Relaxed structures: MgS/ZnS0.3125Te0.6875 on GaAs(110)

Each layer is strained to the substrate's lattice, and an alloy is one quasirandom cell.

Bulk ZnS0.3125Te0.6875, strained in its (110) plane (5 S, 11 Te and 16 Zn atoms), relaxed in r2SCAN+rVV10:
32
Lattice="7.9917 0 0 0 11.302 0 0 0 8.5501" pbc="T T T"
Zn 4.019 0.082 1.049
S 1.999 4.242 1.137
S 5.989 4.192 1.124
Zn 7.964 5.428 1.091
Te 1.984 9.849 1.129
Te 6.014 9.839 1.129
Zn 4.025 5.502 1.22
Zn 7.968 0.194 1.273
Zn 1.856 2.886 3.04
Te 4.02 1.516 3.168
S 7.958 1.547 3.177
Zn 6.122 3.005 3.206
S 4.029 6.858 3.174
Te 7.977 6.921 3.185
Zn 2.189 8.281 3.207
Zn 5.82 8.323 3.199
Zn 0.007 0.231 5.137
Zn 4.139 5.609 5.166
Zn 3.975 0.138 5.34
Te 2.004 4.168 5.308
S 5.983 4.184 5.291
Zn 7.839 5.535 5.33
Te 1.981 9.847 5.285
Te 6 9.874 5.285
Te 4.024 1.538 7.5
Te 7.968 1.474 7.507
Zn 6.014 3.159 7.489
Te 4.022 6.878 7.494
Te 7.971 6.886 7.507
Zn 1.991 8.472 7.484
Zn 6.006 8.515 7.487
Zn 1.986 3.056 7.683

A superlattice of the two layers (32 Mg, 42 S, 22 Te and 32 Zn atoms), relaxed in r2SCAN:
128
Lattice="7.9917 0 0 0 11.302 0 0 0 33.0481" pbc="T T T"
S 5.991 4.148 0.982
S 1.993 9.81 1.036
S 1.998 4.165 1.096
Mg 4.005 5.53 1.096
S 5.996 9.822 1.094
Mg 7.988 11.202 1.066
Mg 7.978 5.502 1.198
Mg 3.996 11.174 1.158
Mg 5.988 2.711 2.979
Mg 1.994 8.367 3.022
S 3.993 1.316 3.103
S 7.988 1.313 3.052
Mg 1.996 2.704 3.051
S 3.992 6.966 3.065
S 7.99 6.973 3.12
Mg 5.992 8.357 3.05
S 1.995 4.128 5.042
S 5.989 4.12 4.999
Mg 3.993 5.535 5.048
S 1.993 9.784 5.022
S 5.99 9.784 5.037
Mg 7.986 11.196 5.048
Mg 7.986 5.526 5.075
Mg 3.993 11.188 5.073
S 3.992 1.315 7.043
S 7.986 1.309 7.043
Mg 1.993 2.716 7.035
Mg 5.989 2.722 7.014
S 3.992 6.948 7.042
S 7.987 6.953 7.045
Mg 1.993 8.361 7.013
Mg 5.99 8.359 7.02
S 1.994 4.125 9.03
S 5.989 4.121 9.024
Mg 3.992 5.539 9.045
Mg 7.987 5.531 9.025
S 1.993 9.787 8.997
S 5.991 9.789 8.996
Mg 3.992 11.189 9.018
Mg 7.987 11.198 9.044
S 3.994 1.286 11.008
Mg 1.996 2.685 11.008
Mg 5.989 2.691 11.016
S 3.993 6.97 11.036
S 7.988 6.976 10.989
Mg 1.994 8.387 10.992
Mg 5.991 8.384 10.982
S 7.987 1.282 11.062
Mg 7.991 5.496 12.923
S 1.998 4.13 12.966
S 5.99 4.128 12.991
Mg 3.993 5.513 13.008
S 1.991 9.79 12.993
S 5.996 9.791 12.975
Mg 3.994 11.203 13.024
Mg 7.989 11.225 13.119
Mg 5.997 8.227 14.844
S 3.996 1.473 14.905
S 0.004 6.85 14.932
Mg 1.995 8.252 14.888
Mg 1.997 2.851 15.045
S 0.001 1.452 15.079
Mg 5.995 2.854 15.085
S 3.993 6.855 15.06
Zn 4.01 0.2 16.828
Zn 7.985 5.558 16.887
S 2.002 4.316 17.017
Te 1.989 9.942 17.044
Te 6.011 9.929 16.971
Zn 7.977 0.295 17.129
S 5.997 4.304 17.086
Zn 4.012 5.62 17.092
Zn 1.858 2.994 18.949
Te 4.026 1.605 19.004
Te 7.982 7.028 19.025
S 7.957 1.644 19.053
Zn 6.123 3.115 19.143
S 4.037 6.978 19.052
Zn 2.192 8.399 19.134
Zn 5.83 8.46 19.082
Zn 0.011 0.337 21.015
Zn 4.14 5.726 21.048
Zn 3.98 0.246 21.201
Te 2.01 4.279 21.205
S 5.985 4.304 21.198
Zn 7.845 5.655 21.194
Te 1.983 9.957 21.204
Te 6.006 9.982 21.185
Te 4.026 1.634 23.384
Te 7.971 1.587 23.379
Zn 6.01 3.262 23.383
Te 4.025 6.993 23.378
Te 7.974 6.995 23.393
Zn 1.994 8.583 23.401
Zn 6.011 8.627 23.393
Zn 1.991 3.161 23.588
Zn 4.023 0.194 25.503
Zn 7.967 5.539 25.538
S 5.99 4.306 25.561
S 2.003 4.352 25.587
Zn 4.027 5.612 25.647
Te 6.015 9.94 25.6
Te 1.99 9.953 25.6
Zn 7.97 0.297 25.679
Zn 1.86 3.015 27.51
Te 4.021 1.633 27.629
S 7.961 1.671 27.569
Zn 6.123 3.124 27.645
S 4.035 6.963 27.598
Te 7.986 7.003 27.659
Zn 2.189 8.375 27.682
Zn 5.837 8.417 27.685
Zn 0.008 0.313 29.472
Zn 4.141 5.74 29.592
S 5.987 4.307 29.743
Zn 3.981 0.221 29.781
Te 2.009 4.286 29.798
Te 1.977 9.944 29.755
Te 6.012 9.965 29.774
Zn 7.845 5.677 29.86
Te 7.957 1.484 31.834
Zn 5.995 3.164 31.851
Te 4.03 7.08 31.862
Te 4.029 1.506 32.01
Te 7.966 7.077 32.028
Zn 1.998 8.66 32.041
Zn 1.986 3.039 32.099
Zn 6.001 8.725 32.092
